Relaxed structures from a DFT study of Mn on Ga's site at the threading edge (a-type) dislocation in GaN (P63mc)

They can include metastable forms and reference structures, such as a clean host or a free molecule. Learned potentials proposed many of the starting structures, and made any amorphous part.

The defect in the dipole's cell (Ga339MnN340, charge -2, net moment 5.3 μB), relaxed in r2SCAN:
680
Lattice="27.1054 0 -0.0001 1.511 27.6512 -0.0001 0 0 10.3674" pbc="T T T"
Ga 19.522 7.01 -0.001
Ga 17.974 9.806 0.004
Ga 21.074 9.772 0.004
Ga 24.164 9.85 0.004
Ga 14.912 9.942 0.003
Ga 27.194 10.043 0.003
Ga 11.896 10.129 0.003
Ga 19.519 12.545 0.005
Ga 22.579 12.566 0.005
Ga 16.497 12.693 0.003
Ga 25.587 12.764 0.003
Ga 13.502 12.894 0.003
Ga 1.444 13.054 0.002
Ga 10.527 13.121 0.003
Ga 4.452 13.262 0.003
Ga 7.515 13.283 0.003
Ga 21.038 15.262 0.001
Ga 18.054 15.425 0.001
Ga 24.018 15.468 0.001
Ga 15.078 15.661 0.002
Ga 26.982 15.763 0.003
Ga 12.081 15.861 0.004
Ga 2.896 15.97 0.005
Ga 9.047 16.012 0.005
Ga 5.969 16.053 0.005
Ga 16.725 18.41 0.004
Ga 25.335 18.47 0.005
Ga 13.699 18.602 0.003
Ga 1.273 18.68 0.004
Ga 10.623 18.745 0.004
Ga 4.378 18.793 0.004
Ga 7.507 18.813 0.004
Ga 9.116 21.54 0
Ga 5.893 21.556 0
N 17.977 9.816 1.949
N 21.077 9.779 1.948
N 24.17 9.859 1.947
N 14.907 9.955 1.95
N 11.878 10.145 1.948
N 27.21 10.054 1.946
N 3.035 10.374 1.927
N 8.943 10.417 1.928
N 5.988 10.648 1.905
N 19.526 12.56 1.94
N 22.573 12.581 1.939
N 16.503 12.704 1.944
N 25.582 12.774 1.942
N 13.509 12.913 1.948
N 1.437 13.064 1.941
N 10.533 13.134 1.942
N 4.438 13.29 1.934
N 7.527 13.312 1.934
N 21.037 15.292 1.922
N 18.046 15.427 1.934
N 24.023 15.469 1.933
N 15.082 15.68 1.946
N 26.976 15.777 1.943
N 12.086 15.876 1.946
N 2.887 15.986 1.943
N 9.057 16.028 1.944
N 5.97 16.065 1.944
N 19.572 18.105 1.908
N 22.488 18.122 1.907
N 16.689 18.433 1.942
N 25.368 18.49 1.941
N 13.682 18.616 1.946
N 1.288 18.69 1.944
N 4.384 18.797 1.947
N 7.51 18.817 1.948
N 10.621 18.753 1.948
N 18.582 21.148 1.933
N 23.471 21.169 1.932
N 15.485 21.294 1.946
N 26.586 21.336 1.945
N 19.521 1.529 1.96
N 16.189 1.589 1.964
N 22.86 1.575 1.963
N 12.817 1.747 1.962
N 26.251 1.727 1.961
N 2.559 1.909 1.964
N 9.422 1.925 1.964
N 5.994 2.086 1.971
N 17.882 4.278 1.959
N 21.164 4.264 1.959
N 24.472 4.337 1.96
N 14.587 4.373 1.96
N 0.728 4.496 1.962
N 11.245 4.537 1.963
N 4.165 4.708 1.97
N 7.821 4.727 1.971
N 19.524 7.009 1.955
N 22.733 7.031 1.955
N 16.324 7.075 1.956
N 25.954 7.146 1.956
N 13.122 7.214 1.957
N 2.091 7.362 1.953
N 9.894 7.414 1.954
N 5.211 7.796 1.954
N 6.78 7.806 1.955
N 12.311 21.443 1.951
N 2.682 21.479 1.951
N 5.899 21.547 1.953
N 9.112 21.533 1.953
N 17.504 23.879 1.968
N 24.566 23.894 1.967
N 14.128 24.059 1.959
N 27.963 24.078 1.958
N 4.201 24.22 1.958
N 10.805 24.208 1.958
N 7.507 24.266 1.958
N 19.348 26.458 1.968
N 22.717 26.458 1.968
N 15.935 26.636 1.961
N 26.146 26.636 1.961
N 2.445 26.812 1.96
N 12.551 26.813 1.961
N 5.831 26.965 1.963
N 9.179 26.966 1.963
N 21.03 23.623 2.087
Ga 19.915 19.939 2.487
Ga 22.142 19.955 2.486
Ga 17.851 0.662 2.586
Ga 21.192 0.66 2.586
Ga 14.472 0.822 2.589
Ga 24.584 0.819 2.589
Ga 0.887 0.998 2.59
Ga 11.085 1.001 2.59
Ga 4.307 1.17 2.588
Ga 7.68 1.171 2.587
Ga 16.218 3.432 2.59
Ga 19.52 3.371 2.59
Ga 22.83 3.416 2.59
Ga 12.882 3.585 2.59
Ga 26.184 3.561 2.591
Ga 2.481 3.748 2.594
Ga 9.5 3.766 2.594
Ga 5.995 3.964 2.595
Ga 17.909 6.117 2.593
Ga 21.135 6.101 2.593
Ga 14.686 6.213 2.592
Ga 24.373 6.173 2.592
Ga 0.527 6.329 2.591
Ga 11.45 6.374 2.591
Ga 3.817 6.526 2.592
Ga 8.176 6.548 2.594
Ga 19.52 8.845 2.596
Ga 16.402 8.913 2.597
Ga 22.649 8.866 2.596
Ga 25.756 8.978 2.598
Ga 13.325 9.054 2.597
Ga 1.699 9.183 2.599
Ga 10.292 9.243 2.598
Ga 4.611 9.549 2.593
Ga 7.379 9.566 2.592
Ga 17.98 11.647 2.597
Ga 21.057 11.607 2.596
Ga 24.131 11.689 2.597
Ga 14.946 11.797 2.597
Ga 27.151 11.894 2.595
Ga 11.946 11.995 2.595
Ga 3.007 12.194 2.596
Ga 8.973 12.237 2.596
Ga 5.988 12.403 2.596
Ga 19.512 14.378 2.593
Ga 22.574 14.399 2.593
Ga 16.5 14.538 2.594
Ga 25.582 14.606 2.593
Ga 13.524 14.763 2.594
Ga 1.438 14.895 2.595
Ga 10.529 14.966 2.596
Ga 4.447 15.095 2.598
Ga 7.507 15.116 2.598
Ga 21.036 17.093 2.575
Ga 18.058 17.25 2.587
Ga 24.013 17.291 2.587
Ga 15.129 17.53 2.593
Ga 26.938 17.617 2.594
Ga 12.115 17.716 2.594
Ga 2.862 17.811 2.595
Ga 5.952 17.888 2.595
Ga 9.052 17.854 2.595
Ga 16.982 20.264 2.585
Ga 25.082 20.314 2.584
Ga 13.858 20.453 2.586
Ga 28.223 20.518 2.586
Ga 4.307 20.627 2.59
Ga 7.504 20.649 2.591
Ga 10.691 20.587 2.589
Ga 19.184 22.918 2.593
Ga 22.88 22.936 2.593
Ga 15.765 23.12 2.58
Ga 26.314 23.156 2.58
Ga 2.562 23.311 2.586
Ga 12.432 23.278 2.585
Ga 5.864 23.384 2.588
Ga 9.143 23.371 2.588
Ga 21.031 25.517 2.591
Ga 17.602 25.712 2.581
Ga 24.469 25.724 2.581
Ga 14.206 25.894 2.586
Ga 27.884 25.91 2.586
Ga 4.167 26.062 2.587
Ga 7.505 26.111 2.587
Ga 10.837 26.051 2.587
N 17.913 6.126 4.546
N 21.128 6.113 4.546
N 14.711 6.217 4.545
N 24.348 6.182 4.545
N 0.446 6.324 4.541
N 11.535 6.365 4.542
N 3.56 6.491 4.522
N 8.438 6.511 4.523
N 19.516 8.842 4.541
N 16.404 8.905 4.541
N 22.643 8.862 4.54
N 13.342 9.041 4.539
N 25.741 8.969 4.538
N 1.661 9.167 4.534
N 10.334 9.223 4.535
N 4.539 9.537 4.505
N 7.453 9.554 4.505
N 17.969 11.63 4.536
N 21.056 11.594 4.535
N 24.14 11.673 4.535
N 14.939 11.781 4.538
N 27.157 11.88 4.536
N 11.943 11.976 4.539
N 3.004 12.189 4.527
N 8.979 12.232 4.528
N 5.989 12.368 4.516
N 19.5 14.348 4.524
N 22.588 14.369 4.524
N 16.494 14.524 4.533
N 25.59 14.594 4.532
N 13.516 14.742 4.539
N 1.446 14.884 4.534
N 10.522 14.954 4.537
N 4.454 15.078 4.532
N 7.5 15.099 4.533
N 21.038 17.013 4.493
N 18.083 17.242 4.517
N 23.991 17.285 4.516
N 15.145 17.511 4.538
N 26.924 17.603 4.536
N 12.117 17.702 4.541
N 2.858 17.799 4.538
N 9.048 17.842 4.54
N 5.95 17.879 4.539
N 20.243 19.855 4.539
N 21.815 19.867 4.538
N 17.123 20.242 4.542
N 24.944 20.296 4.541
N 13.899 20.444 4.546
N 28.183 20.513 4.545
N 4.296 20.627 4.545
N 7.502 20.649 4.546
N 10.7 20.583 4.546
N 26.309 23.164 4.549
N 2.56 23.324 4.549
N 12.433 23.287 4.55
N 5.863 23.395 4.549
N 9.143 23.381 4.549
N 17.844 0.699 4.555
N 21.198 0.699 4.555
N 14.47 0.85 4.553
N 24.586 0.851 4.553
N 0.886 1.028 4.554
N 11.086 1.026 4.554
N 4.312 1.203 4.558
N 7.676 1.202 4.559
N 19.52 3.395 4.552
N 22.829 3.442 4.551
N 16.218 3.454 4.552
N 12.89 3.602 4.551
N 26.176 3.584 4.551
N 2.466 3.765 4.558
N 9.516 3.779 4.559
N 5.996 4.027 4.571
N 19.188 22.934 4.576
N 22.879 22.954 4.575
N 15.77 23.123 4.55
N 21.032 25.589 4.579
N 17.599 25.74 4.551
N 24.473 25.756 4.551
N 14.205 25.916 4.552
N 27.885 25.937 4.551
N 4.17 26.087 4.553
N 7.505 26.13 4.552
N 10.832 26.073 4.553
Ga 4.885 7.71 5.088
Ga 7.111 7.726 5.089
Ga 19.521 1.545 5.181
Ga 16.19 1.607 5.18
Ga 22.858 1.597 5.18
Ga 26.246 1.75 5.18
Ga 12.822 1.765 5.18
Ga 2.554 1.931 5.18
Ga 9.428 1.943 5.18
Ga 5.995 2.119 5.177
Ga 17.883 4.286 5.181
Ga 21.161 4.274 5.181
Ga 24.464 4.349 5.179
Ga 14.594 4.381 5.179
Ga 0.708 4.505 5.177
Ga 11.265 4.541 5.176
Ga 4.12 4.729 5.182
Ga 7.868 4.747 5.183
Ga 19.522 7.009 5.183
Ga 22.719 7.032 5.183
Ga 16.335 7.072 5.182
Ga 25.909 7.143 5.181
Ga 13.168 7.207 5.18
Ga 1.945 7.348 5.181
Ga 10.043 7.398 5.181
Ga 17.974 9.806 5.187
Ga 21.074 9.772 5.187
Ga 24.164 9.849 5.188
Ga 14.912 9.942 5.187
Ga 27.194 10.043 5.187
Ga 11.896 10.129 5.186
Ga 3.012 10.372 5.182
Ga 8.969 10.413 5.182
Ga 5.99 10.571 5.171
Ga 19.519 12.545 5.188
Ga 22.579 12.566 5.188
Ga 16.497 12.694 5.187
Ga 25.587 12.765 5.187
Ga 13.502 12.895 5.186
Ga 1.444 13.055 5.186
Ga 10.528 13.122 5.187
Ga 4.452 13.263 5.187
Ga 7.515 13.283 5.187
Ga 21.038 15.261 5.185
Ga 18.054 15.425 5.185
Ga 24.018 15.469 5.185
Ga 15.08 15.664 5.186
Ga 26.98 15.766 5.186
Ga 12.081 15.862 5.188
Ga 2.895 15.971 5.188
Ga 9.047 16.012 5.189
Ga 5.969 16.053 5.188
Ga 19.648 18.099 5.18
Ga 22.415 18.117 5.18
Ga 16.733 18.417 5.186
Ga 25.328 18.478 5.187
Ga 13.701 18.604 5.187
Ga 1.27 18.682 5.188
Ga 10.624 18.745 5.188
Ga 4.377 18.794 5.188
Ga 7.507 18.813 5.188
Ga 18.844 21.113 5.182
Ga 23.214 21.136 5.18
Ga 15.573 21.286 5.18
Ga 26.501 21.332 5.18
Ga 12.338 21.446 5.182
Ga 2.654 21.487 5.182
Ga 9.117 21.54 5.183
Ga 5.892 21.556 5.183
Ga 21.031 23.701 5.192
Ga 17.52 23.895 5.181
Ga 24.551 23.914 5.181
Ga 14.142 24.074 5.179
Ga 27.949 24.098 5.179
Ga 4.197 24.241 5.18
Ga 10.808 24.225 5.18
Ga 7.506 24.283 5.181
Ga 19.345 26.489 5.183
Ga 22.72 26.491 5.183
Ga 15.943 26.657 5.181
Ga 26.137 26.661 5.181
Ga 2.44 26.839 5.18
Ga 12.555 26.835 5.18
Ga 5.833 26.991 5.179
Ga 9.176 26.99 5.179
N 19.521 1.527 7.147
N 16.189 1.589 7.145
N 22.861 1.576 7.145
N 12.816 1.748 7.145
N 26.252 1.728 7.145
N 2.56 1.91 7.147
N 9.422 1.925 7.148
N 17.882 4.278 7.143
N 21.164 4.264 7.143
N 24.472 4.337 7.143
N 14.586 4.373 7.144
N 0.728 4.497 7.145
N 11.244 4.537 7.146
N 19.524 7.009 7.139
N 22.732 7.031 7.139
N 16.324 7.075 7.139
N 25.954 7.146 7.139
N 13.122 7.214 7.14
N 2.091 7.362 7.137
N 9.894 7.415 7.138
N 5.212 7.796 7.138
N 6.78 7.807 7.138
N 17.977 9.816 7.132
N 21.077 9.779 7.131
N 24.169 9.859 7.131
N 14.907 9.954 7.134
N 11.878 10.145 7.132
N 27.21 10.054 7.129
N 3.036 10.374 7.111
N 8.943 10.417 7.112
N 5.988 10.648 7.088
N 19.526 12.56 7.123
N 22.573 12.581 7.123
N 16.503 12.704 7.128
N 25.582 12.774 7.126
N 13.508 12.913 7.131
N 1.437 13.064 7.124
N 10.533 13.134 7.126
N 4.438 13.29 7.118
N 7.526 13.312 7.118
N 21.037 15.292 7.105
N 18.046 15.427 7.118
N 24.023 15.47 7.117
N 15.081 15.679 7.129
N 26.976 15.777 7.126
N 12.086 15.876 7.13
N 2.887 15.985 7.127
N 9.057 16.028 7.128
N 5.97 16.065 7.127
N 19.572 18.107 7.093
N 22.487 18.124 7.093
N 16.687 18.431 7.123
N 25.37 18.488 7.121
N 13.681 18.616 7.129
N 1.288 18.689 7.128
N 4.385 18.796 7.131
N 7.51 18.817 7.132
N 10.621 18.753 7.131
N 18.575 21.136 7.104
N 23.477 21.158 7.103
N 15.483 21.294 7.131
N 26.588 21.336 7.13
N 12.31 21.443 7.135
N 2.683 21.479 7.134
N 5.9 21.547 7.136
N 9.112 21.533 7.137
N 17.484 23.887 7.138
N 24.586 23.902 7.137
N 14.124 24.06 7.139
N 27.967 24.079 7.139
N 4.202 24.22 7.141
N 10.803 24.208 7.141
N 7.506 24.266 7.142
N 19.336 26.461 7.147
N 22.729 26.461 7.147
N 15.931 26.638 7.145
N 26.149 26.637 7.144
N 2.446 26.813 7.143
N 12.55 26.814 7.144
N 5.831 26.966 7.146
N 9.179 26.966 7.147
N 5.995 2.087 7.154
N 4.165 4.708 7.154
N 7.821 4.727 7.154
N 21.031 23.633 7.176
Ga 19.914 19.941 7.68
Ga 22.142 19.958 7.678
Ga 17.847 0.663 7.778
Ga 21.195 0.662 7.778
Ga 14.471 0.824 7.773
Ga 24.586 0.821 7.774
Ga 0.888 0.998 7.774
Ga 11.085 1.002 7.774
Ga 4.308 1.17 7.771
Ga 7.68 1.172 7.771
Ga 16.217 3.433 7.775
Ga 19.52 3.371 7.775
Ga 22.831 3.417 7.775
Ga 12.882 3.585 7.774
Ga 26.185 3.562 7.774
Ga 2.481 3.748 7.778
Ga 9.5 3.766 7.777
Ga 5.995 3.964 7.779
Ga 17.909 6.117 7.777
Ga 21.134 6.101 7.777
Ga 14.686 6.213 7.776
Ga 24.373 6.173 7.776
Ga 0.528 6.329 7.775
Ga 11.45 6.374 7.775
Ga 3.817 6.526 7.776
Ga 8.176 6.548 7.777
Ga 19.52 8.845 7.78
Ga 16.402 8.913 7.781
Ga 22.649 8.866 7.78
Ga 25.756 8.978 7.781
Ga 13.324 9.055 7.781
Ga 1.699 9.183 7.782
Ga 10.292 9.243 7.782
Ga 4.611 9.549 7.776
Ga 7.379 9.566 7.776
Ga 17.98 11.647 7.781
Ga 21.057 11.607 7.78
Ga 24.131 11.689 7.78
Ga 14.946 11.797 7.78
Ga 27.151 11.894 7.779
Ga 11.947 11.994 7.779
Ga 3.007 12.194 7.779
Ga 8.973 12.237 7.779
Ga 5.988 12.403 7.78
Ga 19.512 14.378 7.777
Ga 22.574 14.399 7.776
Ga 16.5 14.538 7.777
Ga 25.582 14.606 7.777
Ga 13.524 14.762 7.778
Ga 1.438 14.895 7.779
Ga 10.529 14.966 7.779
Ga 4.447 15.095 7.781
Ga 7.507 15.116 7.781
Ga 21.036 17.094 7.76
Ga 18.058 17.25 7.771
Ga 24.013 17.291 7.771
Ga 15.128 17.528 7.776
Ga 26.939 17.615 7.777
Ga 12.114 17.716 7.778
Ga 2.862 17.81 7.779
Ga 5.952 17.888 7.779
Ga 9.052 17.853 7.779
Ga 16.976 20.258 7.771
Ga 25.087 20.308 7.771
Ga 1.12 20.516 7.771
Ga 13.855 20.451 7.77
Ga 4.308 20.627 7.773
Ga 7.504 20.649 7.774
Ga 10.69 20.586 7.773
Ga 19.119 22.906 7.783
Ga 22.945 22.926 7.782
Ga 15.751 23.12 7.767
Ga 26.328 23.157 7.768
Ga 2.566 23.311 7.769
Ga 12.429 23.279 7.769
Ga 5.865 23.384 7.771
Ga 9.143 23.371 7.771
Ga 21.031 25.546 7.789
Ga 17.595 25.715 7.775
Ga 24.476 25.727 7.775
Ga 14.204 25.895 7.771
Ga 27.887 25.91 7.771
Ga 4.168 26.062 7.771
Ga 7.505 26.111 7.771
Ga 10.836 26.052 7.771
N 17.833 0.713 9.742
N 21.209 0.714 9.742
N 14.467 0.852 9.737
N 24.589 0.854 9.737
N 0.888 1.029 9.738
N 11.084 1.028 9.738
N 4.312 1.203 9.742
N 7.676 1.203 9.742
N 19.52 3.397 9.735
N 22.832 3.447 9.735
N 16.214 3.459 9.735
N 12.889 3.603 9.735
N 26.177 3.586 9.735
N 2.467 3.766 9.742
N 9.515 3.78 9.742
N 17.912 6.127 9.73
N 21.128 6.114 9.73
N 14.71 6.219 9.729
N 24.349 6.184 9.728
N 0.447 6.324 9.725
N 11.535 6.365 9.726
N 3.561 6.491 9.706
N 8.438 6.511 9.706
N 19.516 8.842 9.725
N 16.404 8.905 9.724
N 22.643 8.863 9.724
N 13.342 9.042 9.723
N 25.741 8.97 9.721
N 1.661 9.167 9.718
N 10.334 9.223 9.719
N 4.54 9.537 9.689
N 7.454 9.554 9.689
N 17.969 11.63 9.72
N 21.056 11.594 9.719
N 24.14 11.673 9.718
N 14.939 11.78 9.722
N 27.158 11.88 9.72
N 11.942 11.975 9.723
N 3.005 12.188 9.711
N 8.979 12.232 9.712
N 5.99 12.368 9.7
N 19.5 14.348 9.708
N 22.588 14.369 9.708
N 16.493 14.523 9.717
N 25.59 14.593 9.715
N 13.515 14.74 9.723
N 1.447 14.882 9.718
N 10.522 14.953 9.72
N 4.454 15.077 9.715
N 7.5 15.099 9.716
N 21.038 17.014 9.676
N 18.082 17.241 9.7
N 23.992 17.284 9.7
N 15.139 17.505 9.721
N 26.93 17.597 9.719
N 12.115 17.701 9.724
N 2.861 17.798 9.722
N 9.047 17.842 9.724
N 5.95 17.878 9.723
N 20.241 19.861 9.727
N 21.821 19.872 9.726
N 17.102 20.225 9.727
N 24.965 20.278 9.726
N 13.891 20.441 9.73
N 28.191 20.51 9.728
N 4.299 20.627 9.729
N 7.502 20.648 9.729
N 10.697 20.582 9.73
N 19.053 22.897 9.715
N 23.014 22.921 9.714
N 15.739 23.123 9.735
N 26.34 23.165 9.734
N 2.569 23.324 9.733
N 12.424 23.287 9.733
N 5.865 23.395 9.733
N 9.141 23.381 9.733
N 17.594 25.74 9.741
N 21.033 25.672 9.723
N 24.478 25.757 9.741
N 14.201 25.918 9.736
N 27.889 25.938 9.736
N 4.172 26.088 9.737
N 7.505 26.131 9.736
N 10.831 26.074 9.737
N 5.996 4.027 9.754
Ga 4.885 7.71 10.272
Ga 7.111 7.726 10.273
Mn 21.03 23.624 10.33
Ga 19.521 1.544 10.36
Ga 16.187 1.611 10.364
Ga 22.861 1.602 10.364
Ga 12.82 1.765 10.364
Ga 26.247 1.751 10.364
Ga 2.554 1.932 10.364
Ga 9.427 1.944 10.364
Ga 5.995 2.119 10.361
Ga 17.882 4.287 10.364
Ga 21.162 4.274 10.364
Ga 14.592 4.383 10.363
Ga 24.465 4.351 10.363
Ga 0.709 4.505 10.36
Ga 11.264 4.541 10.36
Ga 4.12 4.729 10.366
Ga 7.867 4.747 10.366
Ga 22.719 7.032 10.366
Ga 16.335 7.072 10.366
Ga 25.91 7.144 10.364
Ga 13.167 7.208 10.364
Ga 1.945 7.349 10.364
Ga 10.043 7.398 10.365
Ga 3.012 10.371 10.366
Ga 8.969 10.413 10.366
Ga 5.99 10.571 10.355
Ga 19.647 18.102 10.361
Ga 22.416 18.119 10.362
Ga 18.813 21.116 10.363
Ga 23.245 21.141 10.362
Ga 15.564 21.284 10.362
Ga 26.51 21.331 10.361
Ga 12.335 21.446 10.366
Ga 2.658 21.486 10.365
Ga 17.499 23.883 10.361
Ga 24.572 23.902 10.361
Ga 14.13 24.075 10.364
Ga 27.961 24.099 10.364
Ga 4.2 24.242 10.364
Ga 10.804 24.226 10.364
Ga 7.506 24.284 10.365
Ga 19.363 26.487 10.357
Ga 22.702 26.489 10.357
Ga 15.944 26.657 10.364
Ga 26.136 26.662 10.364
Ga 2.442 26.84 10.364
Ga 12.554 26.837 10.364
Ga 5.834 26.992 10.363
Ga 9.176 26.991 10.363
